Relaxed structures from a DFT study of the C54 TiSi2(001) / 4 atomic planes of hcp Ti(0001) / C54 TiSi2(001) junction

They can include metastable forms and reference structures, such as a clean host or a free molecule. Learned potentials proposed many of the starting structures, and made any amorphous part.

The stack (Si140Ti146), relaxed in r2SCAN under constraints:
286
Lattice="12.6462 0 0 6.3069 10.9922 0 0 0 43" pbc="T T F"
Ti 6.323 0 6.5
Si 9.066 0.53 6.5
Si 11.708 1.04 6.5
Ti 1.804 1.57 6.5
Si 4.547 2.1 6.5
Si 7.189 2.611 6.5
Ti 9.932 3.141 6.5
Si 12.674 3.671 6.5
Si 2.67 4.181 6.5
Ti 5.413 4.711 6.5
Si 8.156 5.241 6.5
Si 10.798 5.751 6.5
Ti 13.54 6.281 6.5
Si 16.283 6.811 6.5
Si 6.279 7.322 6.5
Ti 9.021 7.852 6.5
Si 11.764 8.382 6.5
Si 14.406 8.892 6.5
Ti 17.149 9.422 6.5
Si 7.245 9.952 6.5
Si 9.887 10.462 6.5
Ti 0 0 8.628
Si 2.743 0.53 8.628
Si 5.385 1.04 8.628
Ti 8.127 1.57 8.628
Si 10.87 2.1 8.628
Si 13.512 2.611 8.628
Ti 3.609 3.141 8.628
Si 6.351 3.671 8.628
Si 8.993 4.181 8.628
Ti 11.736 4.711 8.628
Si 14.479 5.241 8.628
Si 4.474 5.751 8.628
Ti 7.217 6.281 8.628
Si 9.96 6.811 8.628
Si 12.602 7.322 8.628
Ti 15.345 7.852 8.628
Si 5.441 8.382 8.628
Si 8.083 8.892 8.628
Ti 10.826 9.422 8.628
Si 13.568 9.952 8.628
Si 16.21 10.462 8.628
Ti 4.959 7.068 10.638
Si 4.041 4.5 10.74
Si 6.801 4.904 10.721
Si 15.771 9.218 10.734
Si 7.638 0.242 10.782
Ti 10.386 0.765 10.783
Si 13.139 1.308 10.791
Si 3.122 1.818 10.807
Ti 5.856 2.361 10.757
Si 8.625 2.883 10.796
Si 11.244 3.386 10.791
Ti 13.998 3.948 10.77
Ti 9.489 5.492 10.785
Si 12.248 6.037 10.793
Si 14.864 6.561 10.811
Si 7.715 7.579 10.789
Si 10.319 8.112 10.799
Ti 13.088 8.636 10.804
Si 5.802 9.667 10.786
Ti 8.54 10.192 10.792
Si 11.309 10.756 10.807
Si 5.92 6.043 12.61
Si 16.707 8.133 12.623
Si 6.776 1.264 12.844
Si 2.183 2.88 12.845
Si 5.018 3.616 12.8
Si 1.208 0.161 12.917
Si 9.509 1.88 12.861
Si 10.459 4.505 12.92
Si 8.517 6.452 12.944
Ti 11.293 7.074 12.943
Si 12.077 9.624 12.912
Ti 4.09 0.888 13.016
Ti 12.184 2.331 12.978
Ti 7.659 3.846 12.987
Si 13.131 5.015 12.965
Ti 3.234 5.562 12.96
Si 14.145 7.637 12.999
Ti 6.721 8.557 12.985
Si 9.462 9.178 12.985
Ti 14.861 10.235 13.006
Si 17.598 10.667 12.975
Si 3.583 3.394 14.812
Si 8.348 1.231 14.938
Ti 1.714 1.594 14.933
Si 5.906 2.609 14.869
Ti 5.837 5.325 14.89
Ti 6.017 0.008 14.973
Ti 10.172 3.125 14.996
Ti 16.341 7.991 14.978
Si 12.865 3.762 15.133
Ti 13.508 6.425 15.122
Ti 8.924 7.717 15.066
Si 7.322 9.99 15.135
Si 9.699 10.579 15.128
Si 11.754 1.063 15.206
Si 8.437 5.03 15.153
Si 10.909 5.72 15.159
Si 11.553 8.355 15.189
Si 14.029 9.118 15.256
Si 16.213 10.463 15.311
Si 3.375 5.611 15.639
Si 6.339 7.857 15.572
Ti 4.323 1.548 16.677
Ti 7.572 3.021 16.788
Ti 2.141 3.563 17.027
Ti 18.158 10.125 17.046
Ti 9.831 1.272 17.15
Ti 4.977 4.267 17.201
Ti 7.239 0.055 17.289
Ti 1.842 0.361 17.282
Ti 9.834 4.45 17.31
Ti 12.446 5.136 17.309
Ti 7.385 5.977 17.322
Ti 10.617 9.731 17.309
Ti 12.348 2.32 17.393
Ti 10.458 7.058 17.409
Ti 12.91 8.306 17.402
Ti 4.908 7.106 17.471
Ti 7.965 8.689 17.536
Ti 15.601 9.11 17.456
Ti 14.95 6.414 17.729
Ti 2.892 1.967 19.337
Ti 5.638 2.929 19.33
Ti 8.131 4.24 19.448
Ti 5.229 0.161 19.5
Ti 12.873 0.626 19.534
Ti 7.989 1.393 19.493
Ti 10.571 2.568 19.533
Ti 16.548 10.632 19.504
Ti 13.306 3.718 19.578
Ti 3.264 4.768 19.619
Ti 6.13 8.746 19.6
Ti 5.857 5.927 19.726
Ti 8.601 7.038 19.667
Ti 13.917 9.413 19.723
Ti 8.942 10.075 19.728
Ti 10.952 5.423 19.766
Ti 13.454 6.57 19.849
Ti 11.174 8.329 19.772
Ti 16.21 7.694 19.921
Ti 4.578 1.751 21.671
Ti 7.333 2.874 21.743
Ti 9.613 1.115 21.82
Ti 9.836 4.021 21.827
Ti 6.872 0.031 21.87
Ti 12.187 2.406 21.926
Ti 2.284 3.517 21.866
Ti 18.152 10.361 21.865
Ti 2.012 0.698 21.993
Ti 4.878 4.675 21.974
Ti 7.482 5.726 22.015
Ti 12.657 5.204 22.145
Ti 10.217 6.876 22.06
Ti 12.799 8.051 22.1
Ti 7.915 8.818 22.059
Ti 15.559 9.28 22.097
Ti 10.547 9.804 22.089
Ti 15.15 6.515 22.264
Ti 5.249 7.476 22.256
Ti 5.838 3.03 23.864
Ti 5.187 0.335 24.137
Ti 12.823 0.756 24.056
Ti 3.235 2.339 24.121
Ti 7.878 1.138 24.191
Ti 10.33 2.387 24.184
Ti 8.44 7.125 24.2
Ti 13.403 3.467 24.271
Ti 8.343 4.309 24.284
Ti 10.955 4.994 24.283
Ti 6.299 9.083 24.31
Ti 13.548 9.39 24.305
Ti 16.478 10.706 24.284
Ti 3.165 5.177 24.391
Ti 10.957 8.172 24.443
Ti 8.937 10.311 24.547
Ti 6.001 5.881 24.566
Ti 13.217 6.424 24.804
Ti 16.464 7.896 24.915
Si 1.803 1.588 26.02
Si 4.767 3.834 25.954
Si 6.759 0.327 26.337
Si 10.882 9.974 26.282
Si 9.236 1.09 26.404
Si 9.88 3.725 26.434
Si 12.352 4.416 26.44
Si 9.035 8.382 26.387
Ti 11.865 1.728 26.526
Ti 7.281 3.02 26.471
Si 7.924 5.683 26.46
Si 17.396 9.857 26.465
Si 7.126 10.447 26.458
Ti 4.447 1.454 26.615
Ti 10.617 6.32 26.597
Ti 14.771 9.437 26.62
Ti 14.951 4.12 26.703
Si 14.883 6.836 26.724
Ti 6.428 7.851 26.659
Si 12.44 8.213 26.655
Si 4.56 6.051 26.781
Si 11.327 0.267 28.608
Ti 1.422 0.888 28.608
Si 6.644 1.808 28.595
Ti 9.496 2.371 28.65
Si 12.272 2.993 28.649
Ti 4.909 3.883 28.633
Si 7.658 4.43 28.629
Ti 13.13 5.599 28.607
Ti 8.605 7.114 28.616
Ti 16.699 8.557 28.577
Si 9.498 9.77 28.618
Ti 12.235 10.202 28.588
Si 10.33 4.94 28.674
Si 5.96 6.565 28.748
Si 11.28 7.565 28.732
Si 14.014 8.181 28.75
Si 6.936 9.283 28.676
Si 15.018 10.813 28.681
Si 15.771 5.829 28.794
Si 4.082 1.312 28.97
Si 2.223 3.402 28.984
Ti 7.702 0.809 30.789
Si 10.471 1.334 30.794
Si 13.075 1.867 30.805
Si 5.926 2.885 30.783
Si 8.542 3.409 30.801
Ti 11.302 3.954 30.809
Ti 6.792 5.498 30.823
Si 9.546 6.06 30.802
Si 12.165 6.563 30.798
Ti 14.934 7.085 30.837
Si 5.022 7.628 30.787
Si 7.651 8.138 30.802
Ti 10.404 8.681 30.81
Si 13.152 9.204 30.812
Si 15.788 9.682 30.787
Ti 5.911 10.246 30.801
Si 8.649 10.771 30.807
Si 5.019 0.227 30.86
Si 13.988 4.542 30.873
Si 4.103 4.945 30.853
Ti 3.185 2.378 30.956
Ti 9.965 0.023 32.966
Si 12.707 0.553 32.966
Si 2.703 1.064 32.966
Ti 5.446 1.594 32.966
Si 8.189 2.124 32.966
Si 10.831 2.634 32.966
Ti 13.573 3.164 32.966
Si 3.67 3.694 32.966
Si 6.312 4.204 32.966
Ti 9.054 4.734 32.966
Si 11.797 5.264 32.966
Si 14.439 5.775 32.966
Ti 4.536 6.305 32.966
Si 7.278 6.835 32.966
Si 9.92 7.345 32.966
Ti 12.663 7.875 32.966
Si 15.406 8.405 32.966
Si 5.401 8.915 32.966
Ti 8.144 9.445 32.966
Si 10.887 9.975 32.966
Si 13.529 10.486 32.966
Ti 3.642 0.023 35.094
Si 6.384 0.553 35.094
Si 9.026 1.064 35.094
Ti 11.769 1.594 35.094
Si 1.865 2.124 35.094
Si 4.507 2.634 35.094
Ti 7.25 3.164 35.094
Si 9.993 3.694 35.094
Si 12.635 4.204 35.094
Ti 2.731 4.734 35.094
Si 5.474 5.264 35.094
Si 8.116 5.775 35.094
Ti 10.859 6.305 35.094
Si 13.601 6.835 35.094
Si 16.243 7.345 35.094
Ti 6.34 7.875 35.094
Si 9.083 8.405 35.094
Si 11.725 8.915 35.094
Ti 14.467 9.445 35.094
Si 17.21 9.975 35.094
Si 7.206 10.486 35.094

The stack (Si140Ti146), relaxed in r2SCAN under constraints:
286
Lattice="12.6462 0 0 6.3069 10.9922 0 0 0 43" pbc="T T F"
Ti 6.323 0 6.5
Si 9.066 0.53 6.5
Si 11.708 1.04 6.5
Ti 1.804 1.57 6.5
Si 4.547 2.1 6.5
Si 7.189 2.611 6.5
Ti 9.932 3.141 6.5
Si 12.674 3.671 6.5
Si 2.67 4.181 6.5
Ti 5.413 4.711 6.5
Si 8.156 5.241 6.5
Si 10.798 5.751 6.5
Ti 13.54 6.281 6.5
Si 16.283 6.811 6.5
Si 6.279 7.322 6.5
Ti 9.021 7.852 6.5
Si 11.764 8.382 6.5
Si 14.406 8.892 6.5
Ti 17.149 9.422 6.5
Si 7.245 9.952 6.5
Si 9.887 10.462 6.5
Ti 0 0 8.628
Si 2.743 0.53 8.628
Si 5.385 1.04 8.628
Ti 8.127 1.57 8.628
Si 10.87 2.1 8.628
Si 13.512 2.611 8.628
Ti 3.609 3.141 8.628
Si 6.351 3.671 8.628
Si 8.993 4.181 8.628
Ti 11.736 4.711 8.628
Si 14.479 5.241 8.628
Si 4.474 5.751 8.628
Ti 7.217 6.281 8.628
Si 9.96 6.811 8.628
Si 12.602 7.322 8.628
Ti 15.345 7.852 8.628
Si 5.441 8.382 8.628
Si 8.083 8.892 8.628
Ti 10.826 9.422 8.628
Si 13.568 9.952 8.628
Si 16.21 10.462 8.628
Ti 4.959 7.068 10.641
Si 4.039 4.505 10.738
Si 6.803 4.905 10.725
Si 15.778 9.211 10.739
Si 7.643 0.238 10.778
Ti 10.387 0.764 10.78
Si 13.136 1.318 10.798
Si 3.117 1.82 10.804
Ti 5.859 2.36 10.75
Si 8.627 2.881 10.796
Si 11.244 3.382 10.798
Ti 13.993 3.953 10.762
Ti 9.49 5.491 10.785
Si 12.246 6.038 10.796
Si 14.859 6.561 10.812
Si 7.712 7.58 10.79
Si 10.315 8.113 10.797
Ti 13.086 8.636 10.798
Si 5.8 9.668 10.791
Ti 8.534 10.197 10.795
Si 11.307 10.758 10.806
Si 5.917 6.046 12.618
Si 16.716 8.131 12.638
Si 6.773 1.249 12.832
Si 2.191 2.899 12.829
Si 5.014 3.61 12.791
Si 1.208 0.172 12.93
Si 9.502 1.865 12.862
Si 10.454 4.499 12.924
Si 8.512 6.454 12.942
Ti 11.28 7.071 12.945
Si 12.077 9.623 12.905
Ti 4.088 0.9 13.013
Ti 12.184 2.336 13.006
Ti 7.659 3.84 12.984
Si 13.135 5.014 12.966
Ti 3.24 5.565 12.964
Si 14.146 7.641 12.989
Ti 6.723 8.566 12.987
Si 9.463 9.195 12.98
Ti 14.869 10.228 13.005
Si 17.604 10.677 12.976
Si 5.839 2.585 14.847
Si 3.552 3.417 14.808
Si 8.332 1.167 14.946
Ti 1.7 1.648 14.917
Ti 5.845 5.283 14.884
Ti 6.003 0.004 14.959
Ti 10.166 3.087 14.985
Ti 8.929 7.748 15.046
Ti 16.318 7.977 15.001
Si 8.469 5.023 15.13
Ti 13.53 6.423 15.109
Si 9.637 10.581 15.127
Si 12.835 3.799 15.169
Si 10.917 5.712 15.175
Si 11.576 8.36 15.188
Si 7.25 10.009 15.155
Si 11.832 1.059 15.346
Si 14.041 9.144 15.262
Si 16.296 10.475 15.265
Si 3.383 5.61 15.648
Si 6.33 7.821 15.572
Ti 4.219 1.565 16.663
Ti 7.528 3.033 16.679
Ti 2.113 3.55 17.072
Ti 18.098 9.992 17.113
Ti 9.724 1.222 17.183
Ti 4.98 4.177 17.171
Ti 1.675 0.482 17.263
Ti 9.844 4.394 17.331
Ti 12.437 5.215 17.347
Ti 7.552 6.018 17.315
Ti 10.721 9.836 17.258
Ti 7.112 0.034 17.385
Ti 10.381 7.121 17.378
Ti 12.979 8.2 17.403
Ti 12.196 2.427 17.487
Ti 5.009 6.997 17.512
Ti 7.837 8.716 17.542
Ti 15.585 9.202 17.464
Ti 15.015 6.351 17.779
Ti 6.119 1.827 19.299
Ti 3.586 0.475 19.428
Ti 8.81 2.749 19.383
Ti 11.24 0.895 19.536
Ti 3.797 3.413 19.483
Ti 6.604 4.553 19.486
Ti 1.275 2.209 19.639
Ti 9.171 5.786 19.647
Ti 12.125 9.668 19.616
Ti 11.421 3.901 19.739
Ti 14.033 4.984 19.745
Ti 11.914 6.798 19.684
Ti 9.512 8.602 19.681
Ti 17.261 8.984 19.659
Ti 7.204 10.336 19.67
Ti 14.969 10.813 19.736
Ti 6.788 7.37 19.816
Ti 14.51 8.027 19.834
Ti 4.151 6.216 20.008
Ti 6.673 0.208 21.699
Ti 4.482 1.885 21.733
Ti 9.618 1.381 21.81
Ti 7.255 2.955 21.776
Ti 1.944 0.595 21.948
Ti 4.965 4.615 21.943
Ti 10.484 9.976 21.884
Ti 18.122 10.443 21.892
Ti 12.158 2.279 22.048
Ti 2.31 3.63 21.98
Ti 9.826 4.254 22.015
Ti 10.189 7.147 22.032
Ti 12.955 8.327 22.04
Ti 12.482 5.154 22.113
Ti 7.585 5.917 22.063
Ti 15.642 9.196 22.065
Ti 7.739 8.729 22.166
Ti 5.246 7.428 22.27
Ti 15.086 6.447 22.356
Ti 14.563 10.957 23.805
Ti 13.929 2.246 24.129
Ti 8.891 2.743 24.127
Ti 3.789 0.644 24.197
Ti 10.88 0.6 24.178
Ti 6.233 1.865 24.156
Ti 11.949 6.913 24.178
Ti 3.971 3.337 24.284
Ti 6.791 4.635 24.254
Ti 9.473 8.997 24.304
Ti 12.089 9.716 24.304
Ti 7.035 10.505 24.294
Ti 13.995 4.906 24.419
Ti 9.455 5.797 24.407
Ti 17.281 8.767 24.421
Ti 11.419 3.538 24.527
Ti 14.401 8.111 24.601
Ti 7.229 7.577 24.852
Ti 3.889 6.068 24.952
Si 15.636 10.156 25.935
Si 12.298 1.377 26.069
Si 7.351 2.696 26.32
Si 9.582 4.024 26.307
Si 11.465 5.574 26.325
Si 4.894 1.917 26.403
Si 10.545 10.267 26.448
Ti 2.252 1.266 26.547
Si 13.234 3.538 26.508
Si 2.986 4.11 26.477
Si 12.489 8.313 26.473
Si 8.08 9.571 26.47
Ti 13.141 10.974 26.479
Ti 9.631 1.537 26.618
Ti 5.636 4.547 26.627
Si 7.979 5.745 26.641
Ti 9.814 7.645 26.603
Ti 14.01 6.165 26.712
Si 5.527 7.14 26.724
Ti 18.102 9.844 26.714
Si 15.864 7.954 26.797
Si 7.471 1.189 28.604
Ti 12.695 2.107 28.638
Si 2.791 2.729 28.622
Ti 8.192 3.786 28.588
Si 10.93 4.22 28.632
Ti 3.719 5.427 28.593
Ti 11.822 6.869 28.616
Ti 7.294 8.382 28.619
Si 12.768 9.564 28.644
Ti 15.517 10.107 28.64
Si 1.845 0.001 28.668
Ti 4.619 0.627 28.66
Si 5.403 3.175 28.69
Si 13.503 4.714 28.706
Si 9.137 6.414 28.737
Si 10.091 9.042 28.68
Si 6.412 5.804 28.756
Si 14.475 7.439 28.777
Si 17.302 8.153 28.805
Si 10.037 1.682 28.972
Si 18.202 10.581 28.993
Si 8.192 0.114 30.791
Si 1.045 1.126 30.822
Si 3.648 1.659 30.808
Ti 6.415 2.187 30.801
Si 11.774 3.22 30.821
Ti 14.515 3.741 30.819
Si 4.638 4.306 30.799
Si 7.273 4.782 30.821
Ti 10.021 5.308 30.823
Si 12.771 5.856 30.818
Si 15.403 6.359 30.803
Ti 5.493 6.902 30.849
Si 8.263 7.423 30.808
Si 10.879 7.926 30.809
Ti 13.632 8.495 30.842
Ti 9.126 10.032 30.822
Si 11.88 10.58 30.811
Si 9.101 2.768 30.866
Si 16.322 9.043 30.863
Si 6.438 9.445 30.884
Ti 10.934 0.618 30.964
Si 3.288 0.361 32.978
Si 5.93 0.871 32.978
Ti 8.672 1.401 32.978
Si 11.415 1.931 32.978
Si 1.411 2.442 32.978
Ti 4.154 2.972 32.978
Si 6.896 3.502 32.978
Si 9.538 4.012 32.978
Ti 12.281 4.542 32.978
Si 15.024 5.072 32.978
Si 5.019 5.582 32.978
Ti 7.762 6.112 32.978
Si 10.505 6.642 32.978
Si 13.147 7.153 32.978
Ti 15.89 7.683 32.978
Si 5.986 8.212 32.978
Si 8.628 8.723 32.978
Ti 11.371 9.253 32.978
Si 14.113 9.783 32.978
Si 16.755 10.293 32.978
Ti 6.852 10.823 32.978
Si 9.611 0.361 35.106
Si 12.253 0.871 35.106
Ti 2.349 1.401 35.106
Si 5.092 1.931 35.106
Si 7.734 2.442 35.106
Ti 10.477 2.972 35.106
Si 13.219 3.502 35.106
Si 3.215 4.012 35.106
Ti 5.958 4.542 35.106
Si 8.701 5.072 35.106
Si 11.342 5.582 35.106
Ti 14.085 6.112 35.106
Si 4.182 6.642 35.106
Si 6.824 7.153 35.106
Ti 9.566 7.683 35.106
Si 12.309 8.212 35.106
Si 14.951 8.723 35.106
Ti 17.694 9.253 35.106
Si 7.79 9.783 35.106
Si 10.432 10.293 35.106
Ti 13.175 10.823 35.106

The stack (Si140Ti146), relaxed in r2SCAN under constraints:
286
Lattice="12.6462 0 0 6.3069 10.9922 0 0 0 43" pbc="T T F"
Ti 6.323 0 6.5
Si 9.066 0.53 6.5
Si 11.708 1.04 6.5
Ti 1.804 1.57 6.5
Si 4.547 2.1 6.5
Si 7.189 2.611 6.5
Ti 9.932 3.141 6.5
Si 12.674 3.671 6.5
Si 2.67 4.181 6.5
Ti 5.413 4.711 6.5
Si 8.156 5.241 6.5
Si 10.798 5.751 6.5
Ti 13.54 6.281 6.5
Si 16.283 6.811 6.5
Si 6.279 7.322 6.5
Ti 9.021 7.852 6.5
Si 11.764 8.382 6.5
Si 14.406 8.892 6.5
Ti 17.149 9.422 6.5
Si 7.245 9.952 6.5
Si 9.887 10.462 6.5
Ti 0 0 8.628
Si 2.743 0.53 8.628
Si 5.385 1.04 8.628
Ti 8.127 1.57 8.628
Si 10.87 2.1 8.628
Si 13.512 2.611 8.628
Ti 3.609 3.141 8.628
Si 6.351 3.671 8.628
Si 8.993 4.181 8.628
Ti 11.736 4.711 8.628
Si 14.479 5.241 8.628
Si 4.474 5.751 8.628
Ti 7.217 6.281 8.628
Si 9.96 6.811 8.628
Si 12.602 7.322 8.628
Ti 15.345 7.852 8.628
Si 5.441 8.382 8.628
Si 8.083 8.892 8.628
Ti 10.826 9.422 8.628
Si 13.568 9.952 8.628
Si 16.21 10.462 8.628
Ti 4.964 7.065 10.647
Si 4.044 4.5 10.744
Si 6.797 4.908 10.734
Si 15.776 9.214 10.736
Si 7.64 0.243 10.781
Ti 10.386 0.766 10.783
Si 13.135 1.312 10.787
Si 3.121 1.818 10.802
Ti 5.856 2.361 10.76
Si 8.621 2.884 10.802
Si 11.243 3.386 10.794
Ti 13.998 3.95 10.766
Ti 9.491 5.491 10.786
Si 12.249 6.037 10.791
Si 14.869 6.559 10.813
Si 7.715 7.578 10.787
Si 10.322 8.111 10.794
Ti 13.091 8.635 10.803
Si 5.802 9.67 10.788
Ti 8.54 10.193 10.786
Si 11.308 10.755 10.803
Si 5.914 6.043 12.636
Si 16.712 8.136 12.633
Si 6.768 1.258 12.844
Si 2.193 2.891 12.833
Si 5.022 3.611 12.806
Si 1.223 0.171 12.902
Si 9.522 1.883 12.862
Si 10.462 4.505 12.925
Si 8.516 6.452 12.942
Ti 11.289 7.074 12.936
Si 12.076 9.622 12.908
Ti 4.084 0.882 13.006
Ti 12.187 2.331 12.981
Ti 7.661 3.84 13.006
Si 13.131 5.019 12.962
Ti 3.236 5.56 12.969
Si 14.143 7.634 12.997
Ti 6.722 8.562 12.977
Si 9.459 9.175 12.974
Ti 14.865 10.236 13.001
Si 17.601 10.673 12.976
Si 3.584 3.397 14.82
Si 8.338 1.25 14.924
Ti 1.718 1.616 14.908
Si 5.898 2.594 14.89
Ti 5.822 5.277 14.918
Ti 6.002 0.007 14.965
Ti 10.179 3.123 15.002
Ti 16.322 7.972 14.984
Si 12.849 3.772 15.13
Ti 13.507 6.425 15.127
Ti 8.915 7.729 15.057
Si 7.266 9.991 15.111
Si 9.665 10.563 15.101
Si 11.778 1.041 15.233
Si 8.44 5.036 15.17
Si 10.898 5.716 15.155
Si 11.542 8.352 15.174
Si 14.019 9.116 15.233
Si 16.196 10.465 15.316
Si 6.318 7.826 15.559
Si 3.378 5.597 15.665
Ti 4.254 1.528 16.637
Ti 7.583 3.04 16.789
Ti 2.102 3.568 17.017
Ti 18.109 10.053 17.059
Ti 7.286 0.065 17.232
Ti 1.778 0.373 17.201
Ti 9.835 1.283 17.164
Ti 4.957 4.21 17.266
Ti 9.802 4.43 17.35
Ti 12.399 5.141 17.31
Ti 7.386 5.958 17.342
Ti 10.619 9.74 17.279
Ti 12.322 2.37 17.403
Ti 10.434 7.069 17.386
Ti 12.905 8.309 17.376
Ti 15.583 9.097 17.437
Ti 4.904 7.054 17.465
Ti 7.92 8.697 17.512
Ti 14.923 6.341 17.746
Ti 5.267 0.345 19.33
Ti 2.849 2.016 19.332
Ti 12.837 0.69 19.482
Ti 7.969 1.506 19.477
Ti 16.519 10.741 19.511
Ti 10.595 2.645 19.572
Ti 13.323 3.789 19.634
Ti 8.144 4.295 19.582
Ti 6.093 8.831 19.587
Ti 13.833 9.551 19.627
Ti 8.928 10.152 19.596
Ti 5.534 3.132 19.675
Ti 8.577 7.111 19.7
Ti 11.155 8.348 19.72
Ti 3.354 4.84 19.832
Ti 10.873 5.445 19.767
Ti 5.894 5.92 19.768
Ti 13.419 6.581 19.802
Ti 16.115 7.704 19.792
Ti 7.027 0.073 21.788
Ti 1.906 0.734 21.822
Ti 9.574 1.209 21.823
Ti 4.446 1.814 21.758
Ti 10.638 9.942 21.798
Ti 2.267 3.522 21.915
Ti 15.598 9.299 21.87
Ti 18.175 10.535 21.89
Ti 12.303 2.359 22.008
Ti 7.123 2.865 21.956
Ti 9.851 4.009 22.018
Ti 5.179 7.495 21.994
Ti 12.92 8.096 21.963
Ti 8.014 8.816 22.003
Ti 12.477 5.148 22.114
Ti 7.61 5.964 22.108
Ti 10.235 6.906 22.079
Ti 4.951 4.638 22.258
Ti 15.179 6.31 22.26
Ti 5.523 0.314 23.844
Ti 6.187 8.95 24.078
Ti 9.203 10.593 24.125
Ti 0.414 0.697 24.248
Ti 10.644 2.224 24.24
Ti 8.125 4.285 24.187
Ti 11.17 8.549 24.153
Ti 13.848 9.337 24.214
Ti 16.318 10.578 24.204
Ti 8.047 1.514 24.28
Ti 2.843 2.446 24.324
Ti 16.134 7.906 24.311
Ti 10.611 5.372 24.426
Ti 6.023 6.281 24.389
Ti 13.161 6.59 24.358
Ti 8.645 7.595 24.531
Ti 5.698 3.086 24.573
Ti 12.863 3.615 24.802
Ti 3.546 5.128 24.954
Si 4.422 1.057 25.925
Si 7.789 9.821 26.032
Si 10.557 7.181 26.275
Si 9.548 0.94 26.435
Si 12.006 1.619 26.421
Si 8.667 5.615 26.356
Si 12.733 8.531 26.357
Si 15.211 9.295 26.416
Ti 6.939 0.23 26.463
Si 7.597 2.883 26.46
Si 4.442 7.085 26.489
Si 6.841 7.656 26.479
Ti 17.838 9.919 26.533
Ti 10.267 3.533 26.588
Ti 14.445 6.649 26.625
Ti 10.431 9.675 26.607
Ti 1.978 1.378 26.673
Si 14.548 4.062 26.701
Ti 6.081 5.039 26.683
Si 12.109 5.404 26.667
Si 4.216 3.257 26.77
Si 11.93 0.204 28.648
Ti 4.564 1.096 28.622
Si 7.315 1.636 28.628
Ti 12.785 2.815 28.584
Ti 8.258 4.325 28.609
Ti 3.716 5.773 28.585
Si 9.152 6.976 28.613
Ti 11.888 7.412 28.589
Si 17.294 8.473 28.616
Ti 7.385 9.086 28.613
Si 12.61 10.014 28.594
Si 9.984 2.151 28.665
Si 10.923 4.772 28.729
Si 13.679 5.398 28.747
Si 6.577 6.484 28.689
Si 14.677 8.026 28.683
Ti 15.464 10.574 28.655
Si 2.778 3.045 28.785
Si 5.606 3.764 28.757
Si 1.886 0.613 28.954
Si 10.041 9.512 28.958
Si 5.578 0.097 30.777
Si 8.197 0.619 30.8
Ti 10.956 1.164 30.804
Si 3.756 2.156 30.847
Ti 6.449 2.705 30.825
Si 9.203 3.27 30.796
Si 11.826 3.771 30.789
Ti 14.59 4.294 30.83
Si 4.679 4.838 30.788
Si 7.311 5.343 30.803
Ti 10.061 5.889 30.807
Si 12.806 6.413 30.809
Si 15.446 6.893 30.787
Ti 5.568 7.455 30.804
Si 8.305 7.978 30.803
Ti 13.663 9.012 30.787
Si 16.432 9.537 30.797
Si 6.392 10.07 30.803
Si 1.003 1.748 30.857
Si 10.978 8.434 30.854
Ti 9.143 10.583 30.943
Ti 0.583 0.375 32.962
Si 3.326 0.905 32.962
Si 5.968 1.415 32.962
Ti 8.711 1.945 32.962
Si 11.453 2.475 32.962
Si 14.095 2.985 32.962
Ti 4.192 3.515 32.962
Si 6.935 4.045 32.962
Si 9.577 4.556 32.962
Ti 12.319 5.086 32.962
Si 15.062 5.615 32.962
Si 5.058 6.126 32.962
Ti 7.801 6.656 32.962
Si 10.543 7.186 32.962
Si 13.185 7.696 32.962
Ti 15.928 8.226 32.962
Si 6.024 8.756 32.962
Si 8.666 9.267 32.962
Ti 11.409 9.796 32.962
Si 14.152 10.326 32.962
Si 16.794 10.837 32.962
Ti 6.906 0.375 35.09
Si 9.649 0.905 35.09
Si 12.291 1.415 35.09
Ti 2.388 1.945 35.09
Si 5.13 2.475 35.09
Si 7.772 2.985 35.09
Ti 10.515 3.515 35.09
Si 13.258 4.045 35.09
Si 3.254 4.556 35.09
Ti 5.996 5.086 35.09
Si 8.739 5.615 35.09
Si 11.381 6.126 35.09
Ti 14.124 6.656 35.09
Si 4.22 7.186 35.09
Si 6.862 7.696 35.09
Ti 9.605 8.226 35.09
Si 12.348 8.756 35.09
Si 14.989 9.267 35.09
Ti 17.732 9.796 35.09
Si 7.829 10.326 35.09
Si 10.471 10.837 35.09
